Relaxed crystal structures

GeSi2O6 (I-42d), relaxed in r2SCAN:
{"group": "I-42d", "cell": {"a": 4.927, "c": 22.335}, "sites": [["Ge", "4a", 0, 0, 0], ["Si", "8c", 0, 0, 0.3352], ["O", "16e", 0.2593, 0.1268, 0.0446], ["O", "8d", 0.6151, 0.25, 0.125]]}

GeSi2O6 (Fdd2), relaxed in r2SCAN:
{"group": "Fdd2", "cell": {"a": 6.999, "b": 20.959, "c": 7.387}, "sites": [["Ge", "8a", 0, 0, 0], ["Si", "16b", 0.2383, 0.0842, 0.7392], ["O", "16b", 0.0601, 0.0661, 0.8696], ["O", "16b", 0.8026, 0.0202, 0.1318], ["O", "16b", 0.419, 0.1104, 0.8526]]}

Ge3Si7O20 (I-4), relaxed in r2SCAN:
{"group": "I-4", "cell": {"a": 4.923, "c": 37.156}, "sites": [["Ge", "2a", 0, 0, 0], ["Ge", "4f", 0, 0.5, 0.1503], ["Si", "4f", 0, 0.5, 0.9488], ["Si", "4e", 0, 0, 0.5991], ["Si", "4e", 0, 0, 0.2017], ["Si", "2d", 0, 0.5, 0.75], ["O", "8g", 0.2594, 0.1274, 0.0268], ["O", "8g", 0.6157, 0.25, 0.0751], ["O", "8g", 0.2594, 0.3729, 0.1235], ["O", "8g", 0.1259, 0.7591, 0.1772], ["O", "8g", 0.249, 0.1111, 0.226]]}

GeSi2O6 (P32), relaxed in r2SCAN:
{"group": "P3_2", "cell": {"a": 8.573, "c": 5.487}, "sites": [["Ge", "3a", 0.8113, 0.839, 0], ["Si", "3a", 0.1585, 0.521, -0.0102], ["Si", "3a", 0.4926, 0.1781, 0.015], ["O", "3a", 0.8865, 0.0584, 0.0966], ["O", "3a", 0.5973, 0.7625, 0.8824], ["O", "3a", 0.2388, 0.7232, 0.0956], ["O", "3a", 0.9549, 0.4447, 0.8938], ["O", "3a", 0.5642, 0.3759, 0.13], ["O", "3a", 0.2915, 0.1052, 0.9086]]}
